Relaxed point defects in CoNi7 (Fm-3m)

Each is one defect in a periodic cell, named by the atoms that it adds and removes. Nearby atoms may have rearranged, and its site needn't be the most stable one. Unless it was free, the lattice is the bulk crystal's, which may come from another functional.

One Co vacancy (Co7Ni56, net moment 54.1 μB), relaxed in r2SCAN:
63
Lattice="6.9674 0 -6.9674 -6.9674 -6.9674 0 0 6.9674 -6.9674" pbc="T T T"
Ni 3.479 1.741 -12.194
Ni 1.741 3.479 -12.194
Ni 5.227 3.489 -12.194
Ni 3.489 5.227 -12.194
Ni 0 0 -10.464
Ni 1.741 1.741 -10.456
Ni 3.484 3.484 -10.451
Ni 5.227 5.227 -10.456
Ni 5.227 1.741 -10.446
Ni 1.741 5.227 -10.446
Ni 0 -1.743 -8.71
Ni -1.743 0 -8.71
Ni 1.743 0 -8.71
Ni 0 1.743 -8.71
Ni 3.489 1.741 -8.708
Ni 1.741 3.489 -8.708
Ni 5.227 3.479 -8.708
Ni 3.479 5.227 -8.708
Ni 0 -3.496 -6.967
Ni -1.743 -1.743 -6.967
Ni 1.743 -1.743 -6.967
Ni -3.496 0 -6.967
Co 0 0 -6.967
Ni 3.496 0 -6.967
Ni -1.743 1.743 -6.967
Ni 1.743 1.743 -6.967
Ni 5.245 1.723 -6.967
Ni 0 3.496 -6.967
Co 3.484 3.484 -6.967
Ni 1.723 5.245 -6.967
Ni -3.479 -5.227 -5.227
Ni 0 -5.245 -5.245
Ni -5.227 -3.479 -5.227
Ni -1.741 -3.489 -5.227
Ni -3.489 -1.741 -5.227
Ni 0 -1.743 -5.224
Ni -5.245 0 -5.245
Ni -1.743 0 -5.224
Ni 1.743 0 -5.224
Ni 5.245 0 -5.245
Ni 0 1.743 -5.224
Ni 0 5.245 -5.245
Ni -5.227 -5.227 -3.479
Ni -1.741 -5.227 -3.489
Ni -3.484 -3.484 -3.484
Co 0 -3.484 -3.484
Ni -5.227 -1.741 -3.489
Ni -1.741 -1.741 -3.479
Co -3.484 0 -3.484
Ni 0 0 -3.471
Co 3.484 0 -3.484
Co 0 3.484 -3.484
Ni -3.489 -5.227 -1.741
Ni -5.227 -3.489 -1.741
Ni -1.741 -3.479 -1.741
Ni -3.479 -1.741 -1.741
Ni 0 -1.723 -1.723
Ni -1.723 0 -1.723
Ni 1.723 0 -1.723
Ni 0 1.723 -1.723
Ni -5.245 -5.245 0
Co -3.484 -3.484 0
Ni -1.723 -1.723 0

One Ni vacancy (Co8Ni55, net moment 55.4 μB), relaxed in r2SCAN:
63
Lattice="6.9674 0 -6.9674 -6.9674 -6.9674 0 0 6.9674 -6.9674" pbc="T T T"
Ni 1.745 1.745 -13.931
Co 3.484 3.484 -13.923
Ni 5.222 5.222 -13.931
Ni 1.745 0.004 -12.19
Ni 0.004 1.745 -12.19
Ni 3.484 1.757 -12.178
Ni 1.757 3.484 -12.178
Ni 5.211 3.484 -12.178
Ni 3.484 5.211 -12.178
Ni 6.964 5.222 -12.19
Ni 5.222 6.964 -12.19
Ni 0 0 -10.451
Co 3.484 0.012 -10.451
Ni 1.757 1.757 -10.451
Ni 5.211 1.757 -10.451
Co 0.012 3.484 -10.451
Co 6.956 3.484 -10.451
Ni 1.757 5.211 -10.451
Ni 5.211 5.211 -10.451
Co 3.484 6.956 -10.451
Ni -0.004 -1.745 -8.713
Ni -1.745 -0.004 -8.713
Ni 1.745 0.004 -8.713
Ni 5.222 0.004 -8.713
Ni 0.004 1.745 -8.713
Ni 6.964 1.745 -8.713
Ni 3.484 1.757 -8.724
Ni 1.757 3.484 -8.724
Ni 5.211 3.484 -8.724
Ni 0.004 5.222 -8.713
Ni 3.484 5.211 -8.724
Ni 1.745 6.964 -8.713
Ni 0 -3.484 -6.967
Ni -1.745 -1.745 -6.971
Ni 1.745 -1.745 -6.964
Ni -3.484 0 -6.967
Co 0 0 -6.967
Ni 3.484 0 -6.967
Ni -1.745 1.745 -6.964
Ni 1.745 1.745 -6.971
Ni 5.222 1.745 -6.971
Ni 0 3.484 -6.967
Co 3.484 3.484 -6.979
Ni 1.745 5.222 -6.971
Ni -1.742 -3.484 -5.226
Ni -3.484 -1.742 -5.226
Ni 0.004 -1.745 -5.222
Ni -1.745 0.004 -5.222
Ni 1.745 -0.004 -5.222
Ni -0.004 1.745 -5.222
Ni 3.484 1.742 -5.226
Ni 1.742 3.484 -5.226
Ni -1.742 -5.226 -3.484
Ni -3.484 -3.484 -3.484
Ni -5.226 -1.742 -3.484
Ni -1.742 -1.742 -3.484
Ni 0 0 -3.484
Ni 1.742 1.742 -3.484
Ni -3.484 -5.226 -1.742
Ni -5.226 -3.484 -1.742
Ni -1.742 -3.484 -1.742
Ni -3.484 -1.742 -1.742
Co 0 0 0
